Relaxed structures: I-42m Cu2HgSiTe4(001) on Pbam PbZrO3(001)

2 cells of Cu2HgSiTe4(001) on 1 of PbZrO3(001), with [010] along [100]; the film is strained by −3.6% and −3.9% in the plane and +5.0% along its normal. The learned potential PET-MAD placed the film on the substrate, for up to three pairs of terminations. DFT then relaxed up to 6 Å on each side of the interface, with the rest of the substrate held and the rest of the film rigid, and the same atoms of each slab alone.

The interface (16 Cu, 8 Hg, 72 O, 24 Pb, 8 Si, 32 Te and 24 Zr atoms), relaxed in r2SCAN+rVV10:
184
Lattice="5.8805 0 0 0 11.8044 0 0 0 61.44" pbc="T T F"
Pb 0.816 1.592 6.786
Pb 3.758 4.315 6.785
Pb 1.85 7.668 7.128
O 4.185 7.847 7.09
O 1.24 9.854 7.089
Pb 4.792 10.034 7.122
O 4.606 2.264 7.252
O 1.671 3.641 7.252
O 0.28 0.316 8.679
O 3.228 5.578 8.684
O 0.258 6.092 8.921
O 3.192 11.617 8.917
Zr 4.489 7.271 9.055
Zr 1.544 10.436 9.054
Zr 4.364 1.495 9.189
Zr 1.427 4.406 9.189
O 2.529 8.52 9.194
O 5.467 9.186 9.194
O 2.973 2.888 9.696
O 0.034 3.013 9.693
O 4.12 7.146 11.119
O 1.182 10.557 11.118
O 4.71 1.018 11.198
Pb 1.242 1.542 11.176
Pb 4.179 4.365 11.177
O 1.774 4.884 11.199
Pb 1.685 7.46 11.187
Pb 4.629 10.252 11.189
O 0.182 2.816 12.96
O 3.122 3.086 12.96
O 2.759 8.718 12.96
O 5.699 8.989 12.96
Zr 4.36 1.469 13.225
Zr 1.42 4.433 13.225
Zr 4.46 7.371 13.225
Zr 1.52 10.335 13.225
O 2.94 0 13.406
O 0 5.902 13.406
O 0 0 13.613
O 2.94 5.902 13.613
Pb 1.189 1.45 15.271
O 4.562 1.858 15.271
O 1.622 4.045 15.271
Pb 4.129 4.452 15.271
Pb 1.752 7.352 15.271
O 4.259 7.76 15.271
O 1.319 9.947 15.271
Pb 4.692 10.354 15.271
O 0 0 16.929
O 2.94 5.902 16.929
O 2.94 0 17.136
O 0 5.902 17.136
Zr 4.36 1.469 17.316
Zr 1.42 4.433 17.316
Zr 4.46 7.371 17.316
Zr 1.52 10.335 17.316
O 0.182 2.816 17.581
O 3.122 3.086 17.581
O 2.759 8.718 17.581
O 5.699 8.989 17.581
O 4.705 1.11 19.367
Pb 1.231 1.52 19.367
Pb 4.172 4.382 19.367
O 1.764 4.792 19.367
O 4.116 7.013 19.367
Pb 1.709 7.422 19.367
Pb 4.649 10.284 19.367
O 1.176 10.694 19.367
O 0.182 2.816 21.153
O 3.122 3.086 21.153
O 2.759 8.718 21.153
O 5.699 8.989 21.153
Zr 4.36 1.469 21.418
Zr 1.42 4.433 21.418
Zr 4.46 7.371 21.418
Zr 1.52 10.335 21.418
O 2.94 0 21.599
O 0 5.902 21.599
O 0 0 21.806
O 2.94 5.902 21.806
Pb 1.189 1.45 23.464
O 4.562 1.858 23.464
O 1.622 4.045 23.464
Pb 4.129 4.452 23.464
Pb 1.752 7.352 23.464
O 4.259 7.76 23.464
O 1.319 9.947 23.464
Pb 4.692 10.354 23.464
O 0 0 25.122
O 2.94 5.902 25.122
O 2.942 -0.001 25.279
O 0.001 5.903 25.3
Zr 4.363 1.468 25.497
Zr 1.419 4.433 25.498
Zr 4.461 7.369 25.497
Zr 1.519 10.339 25.495
O 0.157 2.833 25.817
O 3.089 3.06 25.799
O 2.791 8.744 25.797
O 5.721 8.973 25.815
O 4.554 1.124 27.561
Pb 1.34 1.589 27.649
O 1.702 4.769 27.563
O 4.177 7.04 27.563
Pb 4.54 10.214 27.634
O 1.325 10.675 27.561
Pb 4.22 4.302 27.66
Pb 1.655 7.502 27.654
O 0.073 2.917 29.264
O 3.01 2.981 29.341
O 5.796 8.898 29.267
O 2.858 8.809 29.351
Zr 4.453 1.424 29.521
Zr 1.425 4.479 29.514
Zr 4.451 7.33 29.514
Zr 1.425 10.376 29.522
O 0.007 5.911 29.652
O 0.012 0.011 29.782
O 2.949 5.891 29.841
O 2.948 11.796 29.78
Cu 2.941 11.799 31.711
Cu 2.942 5.894 31.758
Te 4.622 1.498 32.778
Te 1.237 4.396 32.788
Te 4.637 7.403 32.789
Te 1.253 10.302 32.777
Si 5.877 5.899 34.388
Si 5.877 11.801 34.374
Hg 2.938 2.945 34.459
Hg 2.934 8.853 34.459
Te 1.345 1.334 36.058
Te 4.522 4.561 36.063
Te 1.349 7.239 36.063
Te 4.526 10.465 36.058
Cu 2.935 -0.001 37.494
Cu 5.877 2.949 37.466
Cu 2.935 5.901 37.494
Cu 5.877 8.851 37.466
Te 4.297 1.596 38.915
Te 1.583 4.295 38.916
Te 4.297 7.498 38.915
Te 1.583 10.197 38.916
Si 2.937 2.943 40.573
Hg 5.879 5.895 40.579
Si 2.937 8.845 40.573
Hg 5.879 11.797 40.579
Te 1.577 1.599 42.235
Te 4.29 4.295 42.232
Te 1.577 7.501 42.235
Te 4.29 10.197 42.232
Cu 5.875 2.95 43.685
Cu 2.936 5.9 43.657
Cu 5.875 8.852 43.685
Cu 2.936 11.802 43.657
Te 4.523 1.344 45.107
Te 1.357 4.547 45.107
Te 4.523 7.246 45.107
Te 1.357 10.45 45.107
Hg 2.939 2.944 46.771
Si 5.877 5.894 46.765
Hg 2.939 8.846 46.771
Si 5.877 11.796 46.765
Te 1.349 1.344 48.424
Te 4.517 4.55 48.427
Te 1.349 7.246 48.424
Te 4.517 10.452 48.427
Cu 5.877 2.949 49.849
Cu 5.877 8.851 49.849
Cu 2.935 -0.001 49.877
Cu 2.935 5.901 49.877
Te 4.329 1.58 51.297
Te 1.544 4.316 51.296
Te 4.329 7.482 51.297
Te 1.544 10.219 51.296
Si 2.936 2.946 52.906
Si 2.936 8.849 52.906
Hg 5.88 0 53.076
Hg 5.88 5.902 53.076
Te 1.861 1.44 54.626
Te 4.016 4.455 54.621
Te 1.861 7.342 54.626
Te 4.016 10.357 54.621
Cu 5.877 2.947 54.698
Cu 5.877 8.849 54.698

The strained slab of I-42m Cu2HgSiTe4(001) alone (16 Cu, 8 Hg, 8 Si and 32 Te atoms), relaxed in r2SCAN+rVV10:
64
Lattice="5.8805 0 0 0 11.8044 0 0 0 35.84" pbc="T T F"
Cu 2.924 0.049 6.905
Cu 2.924 5.951 6.905
Te 4.803 1.522 6.963
Te 1.112 4.394 6.962
Te 4.803 7.425 6.963
Te 1.111 10.296 6.962
Hg 2.931 2.928 8.552
Hg 2.931 8.83 8.552
Si 5.874 5.889 8.68
Si 5.874 11.792 8.68
Te 1.378 1.354 10.302
Te 4.479 4.526 10.295
Te 1.378 7.256 10.302
Te 4.479 10.428 10.295
Cu 5.873 2.943 11.713
Cu 2.931 5.895 11.741
Cu 5.873 8.845 11.713
Cu 2.931 11.797 11.741
Te 4.294 1.59 13.163
Te 1.579 4.289 13.163
Te 4.294 7.492 13.163
Te 1.579 10.191 13.163
Si 2.933 2.937 14.821
Hg 5.876 5.889 14.827
Si 2.933 8.839 14.821
Hg 5.876 11.791 14.827
Te 1.573 1.593 16.483
Te 4.286 4.288 16.48
Te 1.573 7.495 16.483
Te 4.286 10.191 16.48
Cu 5.872 2.944 17.933
Cu 2.933 5.894 17.905
Cu 5.872 8.846 17.933
Cu 2.933 11.796 17.905
Te 4.519 1.338 19.355
Te 1.353 4.541 19.354
Te 4.519 7.24 19.355
Te 1.353 10.443 19.354
Hg 2.935 2.938 21.019
Si 5.873 5.888 21.012
Hg 2.935 8.84 21.019
Si 5.873 11.79 21.012
Te 1.346 1.337 22.672
Te 4.513 4.544 22.674
Te 1.346 7.239 22.672
Te 4.513 10.446 22.674
Cu 5.873 2.943 24.097
Cu 2.931 5.895 24.125
Cu 5.873 8.845 24.097
Cu 2.931 11.797 24.125
Te 4.326 1.574 25.545
Te 1.541 4.31 25.544
Te 4.326 7.476 25.545
Te 1.541 10.212 25.544
Si 2.932 2.94 27.154
Si 2.932 8.842 27.154
Hg 5.876 5.896 27.323
Hg 5.876 11.798 27.323
Te 1.857 1.434 28.874
Cu 5.874 2.94 28.946
Te 4.013 4.448 28.868
Te 1.857 7.336 28.874
Cu 5.874 8.842 28.946
Te 4.013 10.351 28.868

The interface (16 Cu, 8 Hg, 72 O, 24 Pb, 8 Si, 32 Te and 24 Zr atoms), relaxed in r2SCAN+rVV10:
184
Lattice="5.8805 0 0 0 11.8044 0 0 0 61.44" pbc="T T F"
Pb 1.123 1.361 6.89
Pb 4.069 4.543 6.898
Pb 1.805 7.257 6.906
Pb 4.75 10.448 6.905
O 4.814 0.945 7.029
O 1.878 4.953 7.03
O 3.997 6.843 7.031
O 1.06 10.867 7.031
O 0.334 2.697 8.71
O 3.272 3.201 8.709
O 2.614 8.608 8.71
O 5.556 9.095 8.705
Zr 4.384 1.483 8.995
Zr 1.443 4.419 8.996
Zr 4.435 7.383 8.995
Zr 1.496 10.324 8.995
O 5.875 5.896 9.063
O 2.944 11.802 9.066
O 2.935 5.903 9.534
O 5.878 11.8 9.535
Pb 1.174 1.439 11.07
O 4.551 1.85 11.058
O 1.608 4.05 11.058
Pb 4.113 4.468 11.071
Pb 1.763 7.347 11.072
O 4.275 7.749 11.058
O 1.337 9.956 11.058
Pb 4.701 10.369 11.073
O 0 0 12.722
O 2.94 5.902 12.722
O 2.94 0 12.929
O 0 5.902 12.929
Zr 4.36 1.469 13.11
Zr 1.42 4.433 13.11
Zr 4.46 7.371 13.11
Zr 1.52 10.335 13.11
O 0.182 2.816 13.375
O 3.122 3.086 13.375
O 2.759 8.718 13.375
O 5.699 8.989 13.375
O 4.705 1.11 15.161
Pb 1.231 1.52 15.161
Pb 4.172 4.382 15.161
O 1.764 4.792 15.161
O 4.116 7.013 15.161
Pb 1.709 7.422 15.161
Pb 4.649 10.284 15.161
O 1.176 10.694 15.161
O 0.182 2.816 16.947
O 3.122 3.086 16.947
O 2.759 8.718 16.947
O 5.699 8.989 16.947
Zr 4.36 1.469 17.212
Zr 1.42 4.433 17.212
Zr 4.46 7.371 17.212
Zr 1.52 10.335 17.212
O 2.94 0 17.393
O 0 5.902 17.393
O 0 0 17.6
O 2.94 5.902 17.6
Pb 1.189 1.45 19.257
O 4.562 1.858 19.257
O 1.622 4.045 19.257
Pb 4.129 4.452 19.257
Pb 1.752 7.352 19.257
O 4.259 7.76 19.257
O 1.319 9.947 19.257
Pb 4.692 10.354 19.257
O 0 0 20.915
O 2.94 5.902 20.915
O 2.94 0 21.122
O 0 5.902 21.122
Zr 4.36 1.469 21.303
Zr 1.42 4.433 21.303
Zr 4.46 7.371 21.303
Zr 1.52 10.335 21.303
O 0.182 2.816 21.568
O 3.122 3.086 21.568
O 2.759 8.718 21.568
O 5.699 8.989 21.568
O 4.705 1.11 23.354
Pb 1.231 1.52 23.354
Pb 4.172 4.382 23.354
O 1.764 4.792 23.354
O 4.116 7.013 23.354
Pb 1.709 7.422 23.354
Pb 4.649 10.284 23.354
O 1.176 10.694 23.354
O 0.188 2.808 25.118
O 2.797 8.748 25.131
O 5.734 8.951 25.079
O 3.13 3.097 25.17
Zr 4.365 1.462 25.387
Zr 1.422 4.443 25.39
Zr 4.434 7.386 25.395
Zr 1.502 10.32 25.39
O 5.826 5.853 25.535
O 2.911 0.021 25.593
O 2.928 5.906 25.844
O 5.865 11.792 25.824
O 4.545 1.831 27.448
Pb 4.235 4.543 27.424
Pb 1.231 1.377 27.489
O 1.429 4.101 27.459
O 4.534 7.659 27.466
O 1.335 9.974 27.452
Pb 4.633 10.425 27.592
Pb 1.566 7.297 27.668
O 2.979 5.867 29.101
O 0.023 0.006 29.152
O 2.983 11.764 29.23
Zr 4.323 1.543 29.404
Zr 1.467 4.372 29.416
O 0.077 5.958 29.406
Zr 4.426 7.385 29.42
Zr 1.559 10.292 29.404
O 2.816 8.705 29.507
O 2.982 2.997 29.602
O 0.049 2.886 29.721
O 5.776 8.967 29.697
Cu 0.033 2.895 31.644
Cu 5.849 8.911 31.618
Te 4.192 1.425 32.68
Te 1.71 4.427 32.68
Te 4.21 7.346 32.676
Te 1.715 10.337 32.675
Si 2.955 2.932 34.283
Hg 0.015 5.876 34.344
Si 2.949 8.827 34.28
Hg 0.012 11.785 34.352
Te 1.6 1.592 35.957
Te 4.308 4.272 35.958
Te 1.597 7.491 35.957
Te 4.304 10.169 35.954
Cu 0.012 2.932 37.389
Cu 2.953 5.882 37.362
Cu 0.012 8.834 37.389
Cu 2.953 11.784 37.362
Te 4.54 1.326 38.812
Te 1.374 4.529 38.811
Te 4.54 7.228 38.812
Te 1.374 10.431 38.811
Hg 2.956 2.926 40.475
Si 0.013 5.876 40.469
Hg 2.956 8.828 40.475
Si 0.013 11.778 40.469
Te 1.366 1.325 42.128
Te 4.534 4.532 42.131
Te 1.366 7.228 42.128
Te 4.534 10.434 42.131
Cu 0.013 2.931 43.553
Cu 2.952 5.883 43.581
Cu 0.013 8.833 43.553
Cu 2.952 11.785 43.581
Te 4.314 1.578 45.003
Te 1.6 4.277 45.003
Te 4.314 7.48 45.003
Te 1.6 10.179 45.003
Si 2.954 2.925 46.661
Hg 0.016 5.877 46.667
Si 2.954 8.827 46.661
Hg 0.016 11.779 46.667
Te 1.594 1.581 48.323
Te 4.307 4.277 48.32
Te 1.594 7.483 48.323
Te 4.307 10.179 48.32
Cu 2.953 5.882 49.745
Cu 2.953 11.784 49.745
Cu 0.012 2.932 49.773
Cu 0.012 8.834 49.773
Te 4.502 1.347 51.192
Te 1.406 4.513 51.193
Te 4.502 7.249 51.192
Te 1.406 10.415 51.193
Si 0.012 5.879 52.802
Si 0.012 11.781 52.802
Hg 2.957 2.933 52.972
Hg 2.957 8.835 52.972
Te 1.093 1.486 54.517
Te 4.818 4.373 54.522
Te 1.093 7.388 54.517
Te 4.818 10.275 54.522
Cu 2.954 5.88 54.594
Cu 2.954 11.782 54.594

The interface (16 Cu, 8 Hg, 72 O, 24 Pb, 8 Si, 32 Te and 24 Zr atoms), relaxed in r2SCAN+rVV10:
184
Lattice="5.8805 0 0 0 11.8044 0 0 0 61.44" pbc="T T F"
O 0.055 2.835 6.863
O 2.994 3.064 6.864
O 2.888 8.742 6.861
O 5.832 8.959 6.851
O 2.938 0.002 7.137
O 5.872 5.895 7.143
Zr 4.312 1.585 7.164
Zr 1.372 4.317 7.166
Zr 4.505 7.492 7.164
Zr 1.564 10.216 7.167
O 2.937 5.903 7.447
O 0.001 11.802 7.447
Pb 1.255 1.322 8.963
Pb 4.201 4.589 8.959
Pb 1.68 7.224 8.971
Pb 4.617 10.495 8.978
O 4.401 1.775 9.104
O 1.453 4.12 9.105
O 4.426 7.681 9.105
O 1.484 10.019 9.106
O 0.002 0 10.702
O 2.937 5.905 10.698
O 5.878 5.901 11.04
O 2.945 11.802 11.038
Zr 4.368 1.481 11.181
Zr 1.427 4.426 11.18
Zr 4.452 7.381 11.18
Zr 1.513 10.328 11.18
O 0.182 2.816 11.437
O 3.122 3.086 11.437
O 2.759 8.718 11.437
O 5.699 8.989 11.437
O 4.705 1.11 13.223
Pb 1.231 1.52 13.223
Pb 4.172 4.382 13.223
O 1.764 4.792 13.223
O 4.116 7.013 13.223
Pb 1.709 7.422 13.223
Pb 4.649 10.284 13.223
O 1.176 10.694 13.223
O 0.182 2.816 15.009
O 3.122 3.086 15.009
O 2.759 8.718 15.009
O 5.699 8.989 15.009
Zr 4.36 1.469 15.274
Zr 1.42 4.433 15.274
Zr 4.46 7.371 15.274
Zr 1.52 10.335 15.274
O 2.94 0 15.455
O 0 5.902 15.455
O 0 0 15.662
O 2.94 5.902 15.662
Pb 1.189 1.45 17.32
O 4.562 1.858 17.32
O 1.622 4.045 17.32
Pb 4.129 4.452 17.32
Pb 1.752 7.352 17.32
O 4.259 7.76 17.32
O 1.319 9.947 17.32
Pb 4.692 10.354 17.32
O 0 0 18.977
O 2.94 5.902 18.977
O 2.94 0 19.184
O 0 5.902 19.184
Zr 4.36 1.469 19.365
Zr 1.42 4.433 19.365
Zr 4.46 7.371 19.365
Zr 1.52 10.335 19.365
O 0.182 2.816 19.63
O 3.122 3.086 19.63
O 2.759 8.718 19.63
O 5.699 8.989 19.63
O 4.705 1.11 21.416
Pb 1.231 1.52 21.416
Pb 4.172 4.382 21.416
O 1.764 4.792 21.416
O 4.116 7.013 21.416
Pb 1.709 7.422 21.416
Pb 4.649 10.284 21.416
O 1.176 10.694 21.416
O 0.182 2.816 23.202
O 3.122 3.086 23.202
O 2.759 8.718 23.202
O 5.699 8.989 23.202
Zr 4.36 1.469 23.467
Zr 1.42 4.433 23.467
Zr 4.46 7.371 23.467
Zr 1.52 10.335 23.467
O 2.94 0 23.648
O 0 5.902 23.648
O 0 0 23.855
O 2.94 5.902 23.855
Pb 1.161 1.453 25.511
O 4.583 1.845 25.518
O 1.594 4.055 25.517
Pb 4.117 4.47 25.514
Pb 1.78 7.36 25.508
O 4.23 7.752 25.511
O 1.359 9.965 25.52
Pb 4.702 10.38 25.51
O 2.92 5.901 27.105
O 0.012 11.795 27.101
O 5.843 5.864 27.519
O 2.967 11.785 27.543
Zr 4.371 1.509 27.59
Zr 1.451 4.425 27.566
Zr 4.462 7.403 27.572
Zr 1.487 10.325 27.574
O 0.301 2.732 27.837
O 3.206 3.168 27.828
O 2.652 8.636 27.848
O 5.63 9.052 27.804
O 4.848 0.996 29.524
O 4.018 6.907 29.521
Pb 1.155 1.418 29.635
Pb 4.209 4.625 29.633
O 1.829 4.917 29.599
Pb 4.614 10.518 29.597
O 1.077 10.801 29.602
Pb 1.85 7.341 29.67
Cu 1.318 4.284 31.352
Cu 1.341 10.29 31.47
Te 5.629 2.814 32.588
Te 5.615 8.69 32.572
Te 3.191 11.571 32.621
Te 3.15 5.627 32.709
Hg 1.481 1.332 34.21
Hg 1.453 7.268 34.24
Si 4.45 4.249 34.327
Si 4.434 10.138 34.281
Te 3.087 2.853 35.929
Te 5.841 5.599 35.937
Te 3.089 8.769 35.928
Te 5.832 11.494 35.904
Cu 4.457 1.272 37.337
Cu 4.457 7.174 37.337
Cu 1.516 4.224 37.364
Cu 1.516 10.127 37.364
Te 0.163 2.619 38.786
Te 2.878 5.822 38.786
Te 0.163 8.521 38.786
Te 2.878 11.724 38.786
Si 1.517 1.266 40.444
Si 1.517 7.169 40.444
Hg 4.46 4.218 40.45
Hg 4.46 10.12 40.45
Te 2.87 2.618 42.103
Te 0.157 5.824 42.106
Te 2.87 8.52 42.103
Te 0.157 11.727 42.106
Cu 1.517 4.223 43.529
Cu 1.517 10.126 43.529
Cu 4.456 1.273 43.556
Cu 4.456 7.176 43.556
Te 5.818 2.87 44.978
Te 3.103 5.57 44.978
Te 5.818 8.773 44.978
Te 3.103 11.472 44.978
Hg 1.52 1.267 46.642
Si 4.457 4.218 46.636
Hg 1.52 7.169 46.642
Si 4.457 10.12 46.636
Te 3.098 2.873 48.298
Te 5.811 5.569 48.295
Te 3.098 8.775 48.298
Te 5.811 11.471 48.295
Cu 4.457 1.272 49.72
Cu 1.516 4.224 49.748
Cu 4.457 7.174 49.72
Cu 1.516 10.127 49.748
Te 0.125 2.64 51.167
Te 2.91 5.805 51.168
Te 0.125 8.542 51.167
Te 2.91 11.707 51.168
Si 1.516 1.27 52.777
Si 1.516 7.172 52.777
Hg 4.46 4.226 52.947
Hg 4.46 10.128 52.947
Te 2.597 2.778 54.492
Te 0.442 5.666 54.497
Te 2.597 8.68 54.492
Te 0.442 11.568 54.497
Cu 4.458 1.27 54.569
Cu 4.458 7.172 54.569
